Relaxed structures from a DFT study of Mo((CH3)3CN)2(N(CH3)2)2 adsorbed on Si-terminated hexagonal MoSi2(10-11)

They can include metastable forms and reference structures, such as a clean host or a free molecule. Learned potentials proposed many of the starting structures, and made any amorphous part.

A slab (C12H30Mo31N4Si70), relaxed in rev-vdW-DF2 with the first 45 atoms held:
147
Lattice="13.8718 0 0 -5.2924 12.8226 0 0 0 25" pbc="T T F"
Si 7.802 1.327 6.018
Si 2.546 1.763 6
Si 3.97 3.891 6.018
Si -1.287 4.328 6
Si 0.137 6.456 6.018
Si 8.752 6.892 6
Si -3.696 9.02 6.018
Si 4.919 9.457 6
Si 6.343 11.585 6.018
Si 1.086 12.021 6
Si 11.927 1.24 6.596
Si 8.094 3.804 6.596
Si 4.261 6.369 6.596
Si 0.429 8.933 6.596
Si -3.404 11.498 6.596
Si 5.538 2.025 7.139
Mo 0.258 2.458 7.148
Si 1.705 4.59 7.139
Mo 10.297 5.023 7.148
Si -2.128 7.154 7.139
Mo 6.464 7.587 7.148
Si 7.911 9.719 7.139
Mo 2.631 10.152 7.148
Si 4.079 12.283 7.139
Mo -1.202 12.716 7.148
Mo 9.633 1.958 7.717
Mo 5.8 4.523 7.717
Mo 1.968 7.087 7.717
Mo -1.865 9.652 7.717
Mo 8.174 12.216 7.717
Mo 7.054 0.176 8.287
Si 1.803 0.589 8.296
Mo 3.221 2.74 8.287
Si 11.842 3.153 8.296
Mo -0.612 5.305 8.287
Si 8.009 5.718 8.296
Mo 9.427 7.869 8.287
Si 4.176 8.282 8.296
Mo 5.594 10.434 8.287
Si 0.343 10.847 8.296
Si 11.172 0.112 8.839
Si 7.34 2.676 8.839
Si 3.507 5.241 8.839
Si -0.326 7.805 8.839
Si -4.159 10.37 8.839
Si 4.683 0.881 9.431
Si 13.305 1.314 9.372
Si 0.855 3.425 9.422
Si 9.471 3.885 9.378
Si 10.873 6.004 9.414
Si 5.647 6.447 9.387
Si 7.089 8.562 9.414
Si 1.824 9.033 9.366
Si 3.233 11.168 9.4
Si -2.023 11.586 9.39
Si 1.163 5.884 10.04
Si 8.795 0.799 10.071
Si 4.96 3.354 10.084
Si -2.69 8.472 10.064
Si 7.352 11.048 10.064
Mo 11.004 1.95 10.49
Si -1.454 4.084 10.544
Mo 7.178 4.523 10.486
Si 4.815 9.284 10.466
Mo -0.458 9.65 10.539
Mo -4.315 12.213 10.489
Si 2.406 1.558 10.599
Si 8.616 6.682 10.595
Mo 3.363 7.095 10.616
Si 0.953 11.829 10.588
Mo -1.134 6.554 11.095
Mo 5.075 11.746 11.148
Mo 6.532 1.499 11.179
Mo 2.684 4.057 11.218
Mo 8.928 9.177 11.181
Mo 0.066 2.189 11.6
Mo 10.113 4.781 11.608
Mo 6.293 7.365 11.608
Mo 2.496 9.947 11.601
Mo -1.369 12.47 11.643
Si 1.078 7.841 11.687
Si 12.556 0.116 11.847
Si 8.734 2.702 11.834
Si 4.94 5.233 11.831
Si -2.757 10.396 11.866
Si 4.205 2.125 12.246
Si 0.303 4.612 12.162
Si 10.441 7.238 12.236
Si 6.606 9.821 12.196
Si 2.772 12.436 12.207
Si -1.249 8.473 12.713
Si 4.245 8.508 12.719
Si 1.671 0.382 12.84
Si 11.71 2.952 12.826
Si 7.882 5.514 12.831
Si 0.373 10.683 12.85
Si 8.792 11.245 12.845
Si 10.253 0.989 12.858
Si 6.437 3.567 12.863
Si 2.288 6.043 12.884
H -0.683 6.105 14.274
H 3.904 10.875 14.313
Mo 1.592 8.639 14.369
N 2.055 6.537 14.536
N -0.753 8.208 14.473
N 3.989 8.76 14.506
H 1.363 3.772 14.719
H 5.529 10.231 14.688
H 3.85 4.537 14.826
H -2.242 6.73 14.861
H 4.628 6.793 14.931
C -1.145 6.857 14.921
C 4.446 10.116 14.884
H -1.315 10.194 15.002
H -2.615 8.975 15.172
C 4.755 7.802 15.324
H 5.831 8.051 15.274
C -1.534 9.163 15.302
H 1.341 12.401 15.255
H 0.069 4.766 15.43
C 1.1 4.427 15.563
C 2.12 5.58 15.705
N 1.526 9.752 15.722
C 3.491 4.863 15.816
H 3.017 12.117 15.795
H -0.832 6.713 15.965
H 4.279 10.258 15.958
C 1.971 12.144 16.12
H 4.263 5.477 16.29
H 3.373 3.959 16.432
H 4.427 7.845 16.375
H -1.273 9.016 16.356
H 1.131 3.81 16.475
H -0.597 11.401 16.558
C 1.51 10.807 16.733
H 7.161 0.121 16.869
C 1.857 6.354 17.001
H 0.855 6.805 17.01
H 2.588 7.163 17.131
C 0.101 11.03 17.317
H 3.452 10.206 17.596
H -0.296 10.113 17.77
H 1.934 5.676 17.864
C 2.413 10.368 17.905
H 0.179 11.792 18.107
H 2.036 9.434 18.344
H 2.407 11.147 18.682

A slab (C12H30Mo31N4Si70), relaxed in rev-vdW-DF2 with the first 45 atoms held:
147
Lattice="13.8718 0 0 -5.2924 12.8226 0 0 0 25" pbc="T T F"
Si 7.802 1.327 6.018
Si 2.546 1.763 6
Si 3.97 3.891 6.018
Si -1.287 4.328 6
Si 0.137 6.456 6.018
Si 8.752 6.892 6
Si -3.696 9.02 6.018
Si 4.919 9.457 6
Si 6.343 11.585 6.018
Si 1.086 12.021 6
Si 11.927 1.24 6.596
Si 8.094 3.804 6.596
Si 4.261 6.369 6.596
Si 0.429 8.933 6.596
Si -3.404 11.498 6.596
Si 5.538 2.025 7.139
Mo 0.258 2.458 7.148
Si 1.705 4.59 7.139
Mo 10.297 5.023 7.148
Si -2.128 7.154 7.139
Mo 6.464 7.587 7.148
Si 7.911 9.719 7.139
Mo 2.631 10.152 7.148
Si 4.079 12.283 7.139
Mo -1.202 12.716 7.148
Mo 9.633 1.958 7.717
Mo 5.8 4.523 7.717
Mo 1.968 7.087 7.717
Mo -1.865 9.652 7.717
Mo 8.174 12.216 7.717
Mo 7.054 0.176 8.287
Si 1.803 0.589 8.296
Mo 3.221 2.74 8.287
Si 11.842 3.153 8.296
Mo -0.612 5.305 8.287
Si 8.009 5.718 8.296
Mo 9.427 7.869 8.287
Si 4.176 8.282 8.296
Mo 5.594 10.434 8.287
Si 0.343 10.847 8.296
Si 11.172 0.112 8.839
Si 7.34 2.676 8.839
Si 3.507 5.241 8.839
Si -0.326 7.805 8.839
Si -4.159 10.37 8.839
Si 4.694 0.877 9.431
Si 13.313 1.33 9.373
Si 0.862 3.452 9.415
Si 9.472 3.89 9.375
Si 10.881 6.008 9.421
Si 5.638 6.454 9.372
Si 7.048 8.567 9.425
Si 1.814 9.022 9.375
Si 3.23 11.132 9.432
Si -2.024 11.584 9.383
Si -2.691 8.482 10.043
Si 8.801 0.778 10.082
Si 4.963 3.347 10.088
Si 1.138 5.918 10.073
Si 7.339 11.024 10.089
Mo 11.034 1.961 10.523
Si -1.409 4.145 10.529
Mo 7.174 4.527 10.478
Mo 3.343 7.086 10.477
Mo -0.481 9.656 10.474
Mo -4.327 12.203 10.541
Si 2.418 1.559 10.572
Si 8.598 6.695 10.58
Si 4.777 9.242 10.599
Si 0.938 11.815 10.59
Mo 8.9 9.184 11.143
Mo 6.53 1.486 11.18
Mo 2.694 4.047 11.169
Mo -1.121 6.629 11.159
Mo 5.06 11.73 11.166
Mo 0.08 2.243 11.615
Mo 10.128 4.786 11.602
Mo 6.269 7.342 11.605
Mo 2.445 9.91 11.616
Mo -1.403 12.475 11.628
Si 12.551 0.147 11.76
Si 8.717 2.722 11.835
Si 4.901 5.252 11.848
Si 1.076 7.833 11.825
Si -2.727 10.326 11.808
Si 4.21 2.133 12.244
Si 0.368 4.713 12.222
Si 10.42 7.254 12.171
Si 6.614 9.797 12.224
Si 2.72 12.37 12.259
Si 1.635 0.508 12.752
Si 10.171 0.983 12.767
Si 11.777 3.049 12.796
Si 6.419 3.558 12.848
Si 7.853 5.542 12.809
Si 2.581 6.099 12.836
Si 4.027 8.052 12.814
Si -1.222 8.677 12.824
Si 0.209 10.637 12.821
Si 8.818 11.204 13.066
N 11.154 1.811 14.126
H 8.73 8.559 14.284
H 4.739 10.388 14.275
Mo 12.775 0.341 14.391
H 9.482 4.082 14.432
H 0.844 2.755 14.516
H -3.379 8.508 14.545
N -4.218 10.458 14.458
H 8.412 1.829 14.832
C 9.558 9.053 14.806
H -2.2 10.754 15.049
H 11.074 4.459 15.124
H 6.873 9.286 15.146
H -3.228 12.204 15.125
C 10.157 3.866 15.268
C 4.541 10.673 15.317
C -3.218 11.119 15.287
H 3.855 11.53 15.299
N 6.624 11.988 15.348
C 10.454 2.371 15.403
C 1.025 2.286 15.49
C 9.139 1.624 15.632
H 2.1 2.025 15.558
H 9.305 0.542 15.687
N 0.192 1.105 15.684
H 4.027 9.835 15.812
H 9.419 8.942 15.896
C 6.686 9.697 16.147
C 5.849 10.979 16.056
H 9.67 4.206 16.196
H 0.807 3.026 16.286
H -3.418 10.911 16.355
H 12.281 2.801 16.508
H 8.692 1.949 16.584
C 11.351 2.23 16.635
H 7.647 9.894 16.64
H 6.134 8.943 16.729
H 11.596 1.189 16.861
C 0.363 0.601 17.043
H 8.462 12.448 17.165
H 1.438 0.5 17.275
H 10.813 2.65 17.5
C 5.548 11.486 17.48
H 4.925 12.389 17.467
H -0.066 1.31 17.777
H 4.998 10.701 18.02
H 6.473 11.7 18.034

A slab (C12H30Mo31N4Si70), relaxed in rev-vdW-DF2 with the first 45 atoms held:
147
Lattice="13.8718 0 0 -5.2924 12.8226 0 0 0 25" pbc="T T F"
Si 7.802 1.327 6.018
Si 2.546 1.763 6
Si 3.97 3.891 6.018
Si -1.287 4.328 6
Si 0.137 6.456 6.018
Si 8.752 6.892 6
Si -3.696 9.02 6.018
Si 4.919 9.457 6
Si 6.343 11.585 6.018
Si 1.086 12.021 6
Si 11.927 1.24 6.596
Si 8.094 3.804 6.596
Si 4.261 6.369 6.596
Si 0.429 8.933 6.596
Si -3.404 11.498 6.596
Si 5.538 2.025 7.139
Mo 0.258 2.458 7.148
Si 1.705 4.59 7.139
Mo 10.297 5.023 7.148
Si -2.128 7.154 7.139
Mo 6.464 7.587 7.148
Si 7.911 9.719 7.139
Mo 2.631 10.152 7.148
Si 4.079 12.283 7.139
Mo -1.202 12.716 7.148
Mo 9.633 1.958 7.717
Mo 5.8 4.523 7.717
Mo 1.968 7.087 7.717
Mo -1.865 9.652 7.717
Mo 8.174 12.216 7.717
Mo 7.054 0.176 8.287
Si 1.803 0.589 8.296
Mo 3.221 2.74 8.287
Si 11.842 3.153 8.296
Mo -0.612 5.305 8.287
Si 8.009 5.718 8.296
Mo 9.427 7.869 8.287
Si 4.176 8.282 8.296
Mo 5.594 10.434 8.287
Si 0.343 10.847 8.296
Si 11.172 0.112 8.839
Si 7.34 2.676 8.839
Si 3.507 5.241 8.839
Si -0.326 7.805 8.839
Si -4.159 10.37 8.839
Si 4.704 0.877 9.421
Si 13.313 1.328 9.418
Si 0.851 3.459 9.429
Si 9.472 3.879 9.382
Si 10.887 6.005 9.418
Si 5.642 6.451 9.374
Si 7.046 8.565 9.416
Si 1.812 9.023 9.374
Si 3.218 11.135 9.416
Si -2.021 11.586 9.396
Si -2.694 8.48 10.046
Si 8.807 0.78 10.072
Si 4.98 3.359 10.059
Si 1.143 5.933 10.056
Si 7.348 11.021 10.058
Mo 11.014 1.955 10.473
Mo 7.178 4.529 10.482
Mo 3.347 7.094 10.48
Mo -0.485 9.653 10.487
Si 2.413 1.577 10.575
Si -1.423 4.111 10.559
Si 8.595 6.685 10.582
Si 4.769 9.23 10.56
Si 0.961 11.811 10.605
Mo -4.33 12.246 10.59
Mo 2.715 4.061 11.143
Mo 8.895 9.174 11.117
Mo 5.052 11.706 11.099
Mo 6.555 1.488 11.182
Mo -1.126 6.626 11.154
Mo 10.117 4.781 11.606
Mo 6.272 7.341 11.601
Mo 2.452 9.919 11.611
Mo -1.379 12.475 11.635
Mo 0.066 2.29 11.741
Si 12.53 0.096 11.837
Si 4.907 5.26 11.845
Si 1.062 7.85 11.83
Si -2.73 10.314 11.819
Si 8.811 2.646 11.903
Si 4.258 2.142 12.17
Si 0.406 4.776 12.184
Si 10.418 7.258 12.175
Si 6.543 9.8 12.195
Si 2.805 12.39 12.245
Si 1.792 0.332 12.787
Si 10.368 0.902 12.804
Si 6.46 3.539 12.832
Si 7.869 5.519 12.833
Si 2.583 6.157 12.831
Si 4.053 8.098 12.821
Si 0.225 10.628 12.838
Si 11.713 3.274 12.898
Si -1.233 8.678 12.862
Si 8.565 11.024 12.972
N 0.907 1.368 13.921
Mo 12.564 1.149 14.149
H 2.843 3.447 14.105
H 8.339 8.392 14.089
N 8.998 10.359 14.538
H 3.798 1.35 14.715
H 1.303 4.027 14.744
H 5.104 10.777 14.694
N 11.841 3.298 14.763
H -0.353 4.603 14.767
H 9.961 8.482 14.831
C 8.946 8.933 14.826
C 2.143 3.358 14.946
H 9.879 2.503 15.015
C 1.706 1.909 15.142
C -1.275 4.429 15.33
H -1.883 5.349 15.257
H 2.863 0.029 15.425
H 9.068 0.014 15.361
N 11.768 0.196 15.399
C 2.999 1.117 15.432
H 10.042 4.24 15.4
C 10.538 3.255 15.463
H 6.613 10.36 15.548
H -4.365 12.159 15.459
C -4.262 11.086 15.627
H -3.189 10.833 15.731
C 5.601 10.768 15.676
H 8.5 8.782 15.827
H 2.655 3.715 15.854
H -0.144 2.337 16.246
H 5.029 10.11 16.347
C 5.659 12.189 16.261
H 3.36 1.405 16.432
C 0.817 1.829 16.395
H -1.029 4.254 16.39
C 4.233 12.759 16.359
H 10.703 3 16.523
H 9.114 10.834 16.583
H 0.605 0.795 16.697
H 9.523 0.929 16.828
H 3.612 12.085 16.969
H 1.333 2.325 17.232
H 7.322 11.749 17.608
C 6.311 12.176 17.655
H 11.675 0.375 18.057
H 5.707 11.569 18.346

A slab (C12H30Mo31N4Si70), relaxed in rev-vdW-DF2 with the first 45 atoms held:
147
Lattice="13.8718 0 0 -5.2924 12.8226 0 0 0 25" pbc="T T F"
Si 7.802 1.327 6.018
Si 2.546 1.763 6
Si 3.97 3.891 6.018
Si -1.287 4.328 6
Si 0.137 6.456 6.018
Si 8.752 6.892 6
Si -3.696 9.02 6.018
Si 4.919 9.457 6
Si 6.343 11.585 6.018
Si 1.086 12.021 6
Si 11.927 1.24 6.596
Si 8.094 3.804 6.596
Si 4.261 6.369 6.596
Si 0.429 8.933 6.596
Si -3.404 11.498 6.596
Si 5.538 2.025 7.139
Mo 0.258 2.458 7.148
Si 1.705 4.59 7.139
Mo 10.297 5.023 7.148
Si -2.128 7.154 7.139
Mo 6.464 7.587 7.148
Si 7.911 9.719 7.139
Mo 2.631 10.152 7.148
Si 4.079 12.283 7.139
Mo -1.202 12.716 7.148
Mo 9.633 1.958 7.717
Mo 5.8 4.523 7.717
Mo 1.968 7.087 7.717
Mo -1.865 9.652 7.717
Mo 8.174 12.216 7.717
Mo 7.054 0.176 8.287
Si 1.803 0.589 8.296
Mo 3.221 2.74 8.287
Si 11.842 3.153 8.296
Mo -0.612 5.305 8.287
Si 8.009 5.718 8.296
Mo 9.427 7.869 8.287
Si 4.176 8.282 8.296
Mo 5.594 10.434 8.287
Si 0.343 10.847 8.296
Si 11.172 0.112 8.839
Si 7.34 2.676 8.839
Si 3.507 5.241 8.839
Si -0.326 7.805 8.839
Si -4.159 10.37 8.839
Si 4.687 0.887 9.426
Si 13.306 1.323 9.373
Si 0.855 3.422 9.419
Si 9.476 3.885 9.37
Si 10.876 5.995 9.408
Si 5.644 6.455 9.382
Si 7.081 8.57 9.409
Si 1.83 9.043 9.408
Si 3.237 11.169 9.418
Si -2.02 11.603 9.372
Si 1.145 5.866 10.022
Si 7.365 11.065 10.04
Si 8.8 0.804 10.076
Si 4.962 3.355 10.073
Si -2.673 8.464 10.057
Mo 11.011 1.96 10.481
Mo 7.182 4.523 10.487
Mo -0.461 9.66 10.517
Mo -4.312 12.225 10.479
Si 2.408 1.583 10.596
Si -1.438 4.1 10.554
Si 8.629 6.676 10.579
Mo 3.304 7.148 10.589
Si 4.788 9.256 10.565
Si 0.979 11.817 10.615
Mo -1.143 6.571 11.099
Mo 5.088 11.737 11.118
Mo 6.534 1.495 11.16
Mo 2.711 4.09 11.212
Mo 8.961 9.185 11.201
Mo 0.077 2.216 11.602
Mo 10.114 4.772 11.6
Mo 6.309 7.341 11.601
Si 1.06 7.828 11.647
Mo -1.378 12.49 11.641
Si -2.781 10.453 11.731
Si 12.564 0.141 11.844
Si 8.721 2.709 11.833
Si 4.967 5.201 11.846
Mo 2.488 9.975 11.801
Si 6.627 9.837 12.115
Si 4.227 2.138 12.247
Si 0.324 4.667 12.181
Si 10.441 7.221 12.193
Si 2.813 12.461 12.246
Si 1.673 0.417 12.828
Si 10.251 1.024 12.843
Si 11.729 2.961 12.818
Si 7.906 5.5 12.832
Si 2.438 6.04 12.847
Si 4.262 7.927 12.833
Si -0.896 8.357 12.845
Si 0.173 10.688 12.809
Si 8.794 11.282 12.84
Si 6.452 3.535 12.872
N 3.461 9.049 13.958
H 5.235 11.262 14.082
Mo 1.34 8.741 14.227
N 1.824 6.699 14.37
H 6.459 9.125 14.385
H 1.749 3.868 14.618
H -0.971 6.136 14.642
N -1.15 8.246 14.626
H -3.087 9.129 14.73
H -2.644 6.731 14.811
H 1.809 11.79 14.771
H 3.923 4.96 14.939
H -1.727 10.283 14.89
C 4.677 11.044 15.001
H 3.758 11.639 14.986
C -1.59 6.922 15.092
H 5.673 7.726 15.123
C 4.401 9.549 15.129
H 0.237 4.577 15.241
C 5.763 8.822 15.177
C -2.076 9.275 15.154
C 1.314 4.464 15.435
C 2.018 5.824 15.591
N 0.997 10.059 15.698
C 1.274 11.489 15.681
H 0.326 12.062 15.717
C 3.521 5.542 15.785
H 4.103 6.468 15.865
H 5.289 11.378 15.854
H 6.245 9.073 16.134
H -1.523 6.872 16.191
H -2.152 9.191 16.247
H 1.43 3.885 16.365
C 3.802 9.277 16.518
H 1.878 11.784 16.561
H 3.678 4.954 16.703
H 3.68 8.204 16.698
H 2.848 9.776 16.673
C 1.459 6.508 16.84
H 0.367 6.583 16.789
H -0.099 8.718 16.92
C 0.298 9.737 16.932
H 1.877 7.511 16.982
H -0.522 10.45 17.132
H 4.515 9.652 17.267
H 1.711 5.91 17.729
H 1.005 9.81 17.784
